Relaxed structures: amorphous Zr66La23Ti11 oxide

A learned potential made each cell by melting and quenching, and DFT then relaxed it at 0 K.

A cell of the glass, with its volume free (La8O66Ti4Zr23), relaxed in r2SCAN+rVV10:
101
Lattice="11.1156 0 0 0 11.1156 0 0 0 11.1156" pbc="T T T"
O 2.899 3.392 0.042
O 7.035 6.86 0.037
O 2.764 7.012 0.098
O 0.252 1.942 0.174
Zr 7.025 4.831 0.248
O 4.835 5.247 0.163
O 4.197 9.394 0.23
O 8.671 3.484 0.618
O 6.968 0.006 0.908
O 5.907 3.101 0.906
Zr 2.931 5.177 0.965
Ti 0.057 6.355 1.003
Zr 2.397 8.819 0.954
O 1.977 10.858 1.306
O 9.681 9.552 1.433
La 7.315 8.649 1.591
La 4.181 0.398 1.746
O 9.542 1.428 1.827
O 9.891 5.483 1.791
Zr 0.686 1.143 2.076
O 0.61 7.974 2.087
O 7.094 5.026 2.305
O 1.475 5.648 2.305
Zr 9.486 3.644 2.584
O 2.456 1.92 2.681
O 3.262 8.042 2.737
Zr 7.337 0.686 2.855
Zr 5.626 3.61 2.912
O 3.722 4.349 2.868
O 5.911 10.095 3.005
O 5.474 1.671 3.198
O 0.184 2.989 3.206
O 8.737 7.579 3.207
O 7.826 2.634 3.341
O 6.017 7.4 3.251
Zr 10.198 9.044 3.331
O 0.445 10.729 3.489
O 8.73 10.569 3.683
Zr 1.821 7.001 3.798
Zr 7.484 6.173 4.003
Zr 2.159 3.403 4.065
Zr 4.752 8.786 4.136
O 3.357 10.325 4.162
O 9.063 4.642 4.402
O 0.345 8.037 4.729
O 6.29 4.287 4.781
O 1.41 5.219 4.802
O 7.12 0.82 5.077
Zr 1.701 10.801 5.129
O 3.398 7.421 5.254
O 1.689 1.678 5.385
Zr 7.846 2.92 5.45
O 8.998 8.909 5.558
Ti 8.798 10.946 5.562
O 3.503 3.463 5.681
O 6.805 6.722 5.813
O 5.739 9.474 5.915
O 9.357 1.647 6.01
O 10.699 10.629 5.969
La 10.755 5.107 6.311
O 1.727 9.48 6.71
Zr 5.844 0.354 6.763
Zr 7.341 8.365 6.767
Zr 10.755 8.64 6.817
O 3.875 0.784 6.88
O 8.581 4.188 6.925
La 5.118 4.678 6.926
Ti 2.648 2.358 6.998
O 6.614 2.427 7.118
O 1.075 3.565 7.227
Zr 2.732 7.608 7.159
O 7.915 10.585 7.196
O 0.809 6.962 7.31
O 9.196 7.337 7.59
La 10.556 0.823 7.967
O 3.806 6.128 8.031
O 1.638 1.268 8.376
O 3.657 3.163 8.419
O 6.709 7.583 8.49
O 3.701 8.724 8.461
O 10.48 9.62 8.521
Zr 7.999 3.425 8.669
O 5.767 10.811 8.669
O 9.914 2.797 9.247
La 3.215 10.779 9.191
O 6.172 4.187 9.325
Zr 8.463 7.137 9.51
La 1.135 3.466 9.597
O 8.45 5.148 9.729
O 7.579 1.826 9.872
La 4.798 7.335 9.957
Zr 7.254 10.99 10.032
O 9.452 0.221 10.225
O 8.138 9.126 10.246
Zr 4.676 3.043 10.288
O 1.247 9.393 10.45
O 4.461 1.119 10.589
Zr 10.389 9.454 10.619
O 10.177 7.385 10.74
O 0.938 5.211 11.021
Ti 9.497 1.918 11.091

A cell of the glass, with its volume free (La8O66Ti4Zr23), relaxed in r2SCAN+rVV10:
101
Lattice="11.0424 0 0 0 11.0424 0 0 0 11.0424" pbc="T T T"
Zr 0.264 6.217 0.042
O 9.293 6.324 0.097
O 2.099 7.431 0.248
O 7.149 4.038 0.405
Zr 8.403 10.111 0.455
O 1.523 4.732 0.621
O 4.407 5.521 0.675
O 5.129 1.563 1.042
La 5.854 7.486 1.01
O 0.923 2.138 1.059
O 10.159 0.079 1.173
Zr 3 1.358 1.214
Ti 9.839 1.99 1.346
O 9.882 3.947 1.482
O 8.031 1.915 1.707
O 3.839 8.566 1.941
O 0.784 9.087 1.899
O 6.991 10.625 2.007
O 0.287 6.609 2.106
Ti 2.152 7.807 2.196
O 9.02 8.942 2.304
O 3.075 2.973 2.604
Zr 4.395 4.651 2.574
O 1.734 0.44 2.826
O 5.779 3.275 2.833
La 7.912 4.206 2.785
O 6.141 5.867 2.76
O 4.153 0.262 2.946
La 0.865 4.124 2.882
O 2.704 6.035 2.946
Zr 6.008 1.283 2.966
Zr 10.946 10.665 3.011
O 10.417 1.648 3.193
O 6.102 8.442 3.282
Zr 10.217 7.605 3.449
Ti 7.562 9.613 3.456
Zr 4.268 9.397 3.837
O 9.004 6.105 3.886
O 2.362 8.397 3.976
O 8.99 10.809 4.27
Zr 2.763 1.25 4.419
O 7.346 2.09 4.492
O 9.893 3.657 4.491
O 4.334 5.099 4.632
O 6.15 10.643 4.561
O 0.553 6.218 4.726
O 8.294 8.333 4.708
O 10.938 9.189 4.672
Zr 9.214 1.751 4.955
O 4.622 1.915 4.967
Zr 2.719 6.571 5.019
La 6.492 6.686 5.004
O 2.086 3.113 5.089
O 4.473 7.872 5.428
O 3.183 10.432 5.365
O 0.994 0.761 5.592
Zr 9.918 5.326 5.674
O 7.917 4.987 6.087
Zr 8.896 9.623 6.165
Zr 6.016 0.928 6.255
Zr 4.101 3.832 6.256
Zr 1.3 9.818 6.316
O 8.002 0.424 6.64
O 2.64 5.352 6.618
O 9.993 2.144 6.768
Zr 0.97 2.549 6.797
O 1.964 7.846 6.755
O 5.878 2.822 6.913
O 0.239 4.446 6.976
O 10.144 6.824 7.071
O 5.309 5.334 7.164
O 7.56 8.675 7.269
O 10.53 9.994 7.3
O 3.038 2.437 7.406
O 4.924 10.988 7.618
Zr 6.958 4.372 7.707
La 4.314 8.76 7.682
Zr 1.007 6.216 7.777
O 2.325 10.197 8.126
La 9.379 0.983 8.704
O 0.915 1.768 8.742
Zr 3.412 1.11 8.954
O 7.823 2.992 9.048
O 7.813 5.624 9.033
La 8.876 7.713 9.024
O 2.282 5.452 9.228
O 5.169 1.922 9.373
O 0.337 7.485 9.394
O 10.808 4.759 9.646
O 4.382 7.518 9.74
O 9.768 9.828 9.98
O 7.642 0.513 10.334
La 1.059 9.618 10.302
Zr 0.994 3.162 10.382
Zr 8.818 4.415 10.392
Ti 3.312 6.258 10.447
O 9.921 2.427 10.52
O 2.923 2.515 10.478
Zr 6.536 2.156 10.731
O 2.876 11.007 10.718
O 7.394 8.556 10.799

A cell of the glass, with its volume free (La8O66Ti4Zr23), relaxed in r2SCAN+rVV10:
101
Lattice="11.1671 0 0 0 11.1671 0 0 0 11.1671" pbc="T T T"
O 5.126 4.657 0.155
Zr 8.058 4.241 0.508
O 3.242 6.899 0.509
Ti 9.571 9.214 0.6
O 10.798 10.558 0.625
O 8.404 6.382 0.728
Zr 4.208 8.9 0.742
Zr 2.876 2.197 0.97
O 2.126 9.216 1.016
O 5.881 7.629 1.057
O 0.855 2.678 1.277
O 9.913 4.177 1.328
O 10.616 8.008 1.606
Zr 1.572 7.24 1.669
O 8.291 9.929 1.668
O 4.96 9.992 2.193
O 3.01 0.783 2.327
O 7.205 4.265 2.304
O 0.68 5.578 2.308
Zr 9.81 6.22 2.255
O 3.361 3.585 2.458
La 5.002 5.425 2.502
La 1.008 10.703 2.661
O 3.439 7.275 2.912
O 5.764 1.513 3.035
Zr 11.046 3.287 3.024
La 6.808 8.593 3.099
O 9.331 2.265 3.305
O 8.606 7.165 3.488
O 1.15 8.346 3.543
Zr 7.343 2.573 3.617
Zr 4.455 0.204 3.821
O 0.437 1.448 3.871
O 9.924 4.957 3.981
Ti 2.937 3.442 4.254
O 6.253 6.467 4.281
O 1.178 4.033 4.439
O 2.698 10.23 4.5
O 10.513 10.154 4.544
Zr 3.08 8.208 4.599
O 5.06 9.186 4.643
O 4.06 4.686 4.848
O 7.857 1.018 4.87
O 3.282 1.801 4.861
Zr 9.898 0.859 5.033
Zr 8.095 5.755 5.014
O 7.167 3.871 5.083
Ti 0.102 8.511 5.155
O 1.576 6.953 5.597
O 10.064 7.307 5.626
O 5.205 0.307 5.813
Zr 0.182 5.375 5.798
La 1.944 0.421 6.443
O 11.116 1.665 6.516
O 9.553 4.87 6.529
O 3.871 7.851 6.563
O 0.984 9.214 6.606
Zr 5.123 9.663 6.68
La 5.093 5.472 6.797
O 7.282 6.125 6.844
O 9.189 0.2 6.929
La 7.061 1.419 7.024
O 1.29 4.245 6.976
O 6.841 9.787 7.551
Zr 2.072 7.72 7.739
O 6.515 3.713 7.843
O 3.618 10.366 7.833
O 0.203 6.757 8.038
O 2.895 1.774 8.139
Zr 8.343 4.763 8.147
O 8.833 2.778 8.205
La 9.029 9.386 8.183
Zr 10.26 1.413 8.412
O 2.781 5.952 8.401
Zr 2.192 3.588 8.545
O 0.454 10.991 8.663
O 4.232 4.082 8.786
O 5.841 1.207 9.045
O 8.672 6.933 8.986
Zr 3.93 0.471 9.434
O 0.417 2.818 9.436
O 5.326 6.953 9.433
O 8.9 0.223 9.531
O 2.206 8.642 9.477
Ti 10.483 6.709 9.582
Zr 5.8 3.242 9.789
O 9.867 4.847 9.832
O 7.198 4.966 9.968
O 10.535 8.599 10.079
Zr 3.841 5.754 10.169
Zr 1.042 10.054 10.292
Zr 7.067 7.153 10.441
O 7.942 8.987 10.472
O 4.913 10.126 10.514
O 2.331 4.141 10.647
O 2.32 0.476 10.752
O 4.397 2.043 10.855
La 7.097 0.09 10.975
Zr 0.303 4.16 11.016
O 0.538 6.246 10.964
O 7.335 2.48 11.114

A cell of the glass, with its volume free (La8O66Ti4Zr23), relaxed in r2SCAN+rVV10:
101
Lattice="11.0621 0 0 0 11.0621 0 0 0 11.0621" pbc="T T T"
Ti 6.533 3.546 0.262
O 2.543 5.342 0.295
La 0.347 6.377 0.417
La 7.47 10.917 0.379
O 7.684 5.107 0.632
O 5.153 9.75 0.576
O 5.528 1.71 0.657
O 7.496 8.344 0.687
O 2.414 0.013 0.94
La 0.433 1.71 0.914
O 9.388 0.104 1.633
Zr 5.792 8.185 1.795
O 7.42 2.896 1.883
O 10.166 3.206 2.196
Zr 3.045 4.705 2.23
O 10.06 6.122 2.32
O 4.53 6.697 2.328
O 1.751 3.279 2.532
Zr 8.629 4.533 2.507
O 4.845 3.72 2.641
O 1.782 6.264 2.64
Zr 5.812 1.839 2.716
O 6.512 11.015 2.683
Zr 2.458 10.536 2.924
O 0.648 0.61 2.959
O 1.754 8.668 3.116
O 3.936 1.066 3.239
O 4.388 9.241 3.248
Zr 9.884 10.882 3.463
O 6.959 8.346 3.642
Zr 3.325 7.454 3.837
O 7.254 5.225 3.858
Zr 0.244 6.971 3.852
O 10.19 8.938 3.884
Zr 0.114 3.082 3.992
O 3.564 5.304 4.307
Zr 5.991 10.034 4.406
O 9.167 3.688 4.542
Zr 5.437 4.456 4.544
O 6.542 2.453 4.561
O 0.535 4.922 4.605
O 8.129 10.774 4.718
O 2.174 10.903 4.92
O 10.123 1.358 4.96
O 9.68 6.695 5
Zr 8.556 8.434 5.118
Zr 3.42 1.52 5.201
O 1.584 2.495 5.355
O 1.802 7.249 5.404
O 4.888 0.117 5.638
O 4.434 7.651 5.595
Zr 8.177 1.773 5.732
O 4.299 3.292 5.911
Zr 8.445 5.128 5.903
O 6.212 5.299 6.235
O 6.778 9.175 6.208
La 2.086 4.654 6.321
O 7.993 7.042 6.583
La 0.79 0.533 6.717
O 9.444 9.258 6.819
O 7.993 3.345 6.979
Zr 6.031 7.294 7.022
O 6.84 0.799 7.085
O 2.996 0.988 7.156
Zr 2.909 7.805 7.171
O 9.96 5.2 7.262
O 9.385 0.813 7.603
Zr 4.765 0.186 7.746
O 4.549 9.106 7.697
O 1.509 9.233 7.749
Zr 7.797 10.187 7.806
O 1.618 6.437 7.939
La 10.51 7.38 7.91
O 4.419 6.458 8.017
O 0.718 2.822 8.105
La 5.675 3.675 8.119
O 3.115 4.329 8.692
O 7.124 5.468 8.838
O 6.875 8.182 8.785
O 4.675 1.743 9.056
La 9.317 3.927 9.081
O 6.235 10.581 9.244
Ti 10.016 0.45 9.284
O 0.732 0.076 9.434
Ti 1.663 3.503 9.447
O 3.524 10.5 9.528
Ti 1.746 9.48 9.575
O 8.895 10.134 9.601
O 3.095 7.986 9.73
Zr 5.034 8.907 9.773
O 7.254 2.878 9.892
O 9.535 6.463 9.902
Zr 3.836 5.915 9.962
O 0.503 8.419 10.229
Zr 7.575 6.752 10.294
O 9.649 1.751 10.391
O 0.264 4.235 10.402
O 5.094 4.404 10.576
O 2.372 2.336 10.67
Zr 3.844 0.977 10.798
O 5.388 7.111 10.821

A cell of the glass, with its volume free (La8O64Ti3Zr23), relaxed in r2SCAN+rVV10:
98
Lattice="10.8901 0 0 0 10.8901 0 0 0 10.8901" pbc="T T T"
O 6.329 1.481 0.058
O 3.447 6.222 0.16
O 6.001 6.862 0.286
O 2.515 8.71 0.267
La 1.98 2.251 0.485
Zr 9.843 10.425 0.491
O 9.434 8.388 0.602
O 0.983 10.766 0.59
O 9.889 3.704 0.702
O 3.808 0.559 1.064
Zr 5.737 10.771 1.122
Zr 7.727 7.365 1.285
La 7.741 2.697 1.442
O 1.753 4.744 1.388
Zr 1.865 6.843 1.454
O 9.462 1.176 1.691
Zr 4.152 4.655 1.667
O 4.646 8.908 1.659
O 7.425 9.535 1.681
Zr 2.73 10.03 1.971
O 8.65 5.724 2.074
O 6.046 4.366 2.305
Zr 10.701 4.473 2.311
O 3.457 2.974 2.505
O 0.752 2.613 2.615
O 10.162 9.946 2.582
O 0.178 6.48 2.683
O 6.541 0.891 2.75
O 3.686 6.393 2.828
O 1.669 8.468 2.761
O 6.553 7.025 3.107
O 1.884 0.452 3.39
Zr 10.689 0.925 3.389
Ti 7.924 10.212 3.427
Zr 4.811 7.87 3.61
Zr 10.663 8.246 3.648
O 9.275 3.751 3.717
Zr 7.585 5.086 3.669
O 3.879 9.76 3.83
O 8.689 8.562 4.044
Zr 2.387 2.735 4.169
O 8.807 0.789 4.309
O 1.688 4.691 4.327
O 6.562 9.873 4.558
O 7.013 3.388 4.882
O 0.454 9.745 4.949
La 5.668 1.348 5.047
O 0.245 2.067 5.133
O 4.139 3.366 5.118
Zr 2.485 10.212 5.217
O 8.155 6.081 5.272
O 10.836 7.064 5.51
O 2.969 1.235 5.626
Zr 8.988 2.492 5.648
Ti 1.613 5.909 5.645
O 5.1 7.307 5.601
O 2.323 8.036 5.616
La 7.414 8.273 6.137
La 5.391 4.912 6.206
O 4.341 9.803 6.637
O 7.51 1.404 6.658
O 0.636 4.891 6.749
O 9.334 9.882 6.678
O 3.091 5.805 6.82
Zr 9.556 5.775 6.848
Zr 0.176 8.807 6.856
O 8.839 3.937 7.026
Zr 3.601 7.87 7.196
O 1.514 10.306 7.291
La 1.434 1.842 7.429
O 9.982 1.667 7.529
O 7.332 6.171 7.654
O 9.488 7.649 7.696
O 6.848 9.868 7.886
Zr 8.555 0.227 7.966
O 5.058 1.238 8.25
O 1.532 7.749 8.19
Ti 5.142 10.335 8.332
O 5.249 4.305 8.364
O 4.88 7.018 8.699
O 10.261 5.507 8.848
O 3.607 9.182 8.892
La 1.899 5.41 9.121
O 1.095 3.275 9.336
La 9.548 3.347 9.317
O 2.305 0.845 9.379
Zr 6.519 5.786 9.362
O 10.582 9.489 9.354
Zr 1.729 9.875 9.523
Zr 5.423 2.722 9.609
Zr 9.987 7.387 9.723
O 8.903 0.724 9.948
O 7.135 3.845 10.071
O 5.609 9.776 10.177
O 8.239 6.548 10.282
Zr 4.427 8.042 10.543
O 0.715 6.767 10.707
O 4.023 3.511 10.779

A cell of the glass, with its volume free (La8O66Ti4Zr23), relaxed in r2SCAN+rVV10:
101
Lattice="11.0627 0 0 0 11.0627 0 0 0 11.0627" pbc="T T T"
O 0.717 2.508 0.028
O 7.289 8.466 0.011
O 10.693 6.713 0.133
O 1.367 9.681 0.45
O 6.055 2.502 0.505
La 1.596 4.776 0.492
O 5.419 6.544 0.498
Zr 7.849 1.597 0.876
Ti 4.347 7.888 0.945
O 8.054 10.674 0.908
O 7.896 5.779 0.965
Zr 0.998 0.671 1.135
O 3.122 0.919 1.134
O 9.937 1.434 1.635
La 5.934 4.385 1.833
Zr 9.646 6.168 1.817
O 10.7 4.442 1.859
O 9.339 8.324 1.93
O 5.363 9.156 2
O 8.086 3.189 2.136
Zr 7.415 9.142 2.088
Ti 4.326 1.165 2.506
O 6.288 0.89 2.679
O 3.503 7.612 2.665
O 0.387 10.5 2.69
O 2.28 5.281 2.768
Zr 9.906 2.9 2.928
O 1.154 1.894 3.036
O 3.981 2.875 2.951
O 0.115 6.987 3.144
O 6.826 7.497 3.387
Ti 1.893 7.04 3.579
Zr 10.39 9.043 3.684
Zr 2.058 3.602 3.809
O 8.939 5.778 3.755
O 8.452 9.961 3.752
O 3.543 0.273 3.92
Zr 5.018 8.29 3.97
O 6.346 4.363 4.18
O 1.529 8.841 4.226
Zr 1.457 0.107 4.356
Zr 7.272 0.517 4.454
O 8.954 1.845 4.487
O 0.104 3.989 4.572
O 5.934 9.977 4.712
Zr 7.182 6.002 4.947
O 5.07 6.59 5.092
Zr 10.445 5.84 5.195
O 1.696 6.311 5.213
O 10.682 10.563 5.255
O 10.231 7.926 5.437
O 2.957 3.698 5.492
O 5.789 1.263 5.588
O 1.015 1.646 5.81
O 3.994 8.692 5.796
La 5.119 3.44 6.027
O 2.379 10.536 6.085
Zr 10.061 1.382 6.172
O 8.762 5.203 6.227
O 7.168 7.764 6.237
Zr 4.523 10.766 6.152
O 8.213 0.28 6.516
La 1.699 8.256 6.671
O 6.313 5.348 6.905
Zr 5.265 7.51 7.005
La 8.82 9.045 6.975
O 0.056 6.032 7.173
O 3.792 1.284 7.443
La 1.799 4.397 7.372
O 9.157 2.666 7.54
Zr 1.821 0.717 7.635
O 5.522 9.656 7.637
Zr 7.819 4.326 7.893
O 10.711 0.518 7.961
O 6.541 2.674 8.013
O 3.435 6.97 8.012
O 3.962 4.246 8.264
Zr 7.797 1.092 8.431
O 1.274 2.43 8.62
O 2.422 10.127 8.601
O 5.897 7.434 9.032
O 0.521 8.239 8.95
O 8.125 10.175 8.998
Zr 10.618 6.38 9.132
O 8.903 7.656 9.071
O 8.947 5.136 9.334
O 1.192 5.23 9.418
O 6.136 0.541 9.624
O 6.329 4.925 9.581
Zr 4.365 5.766 9.598
Zr 6.139 9.579 9.631
Ti 10.79 1.85 9.675
La 4.622 2.395 9.703
O 8.827 1.89 10.065
Zr 2.218 8.798 10.055
Zr 7.447 6.52 10.215
O 10.991 0.261 10.443
O 4.314 9.191 10.611
La 9.746 9.291 10.69
O 2.95 7.015 10.923
O 3.86 4.323 10.972
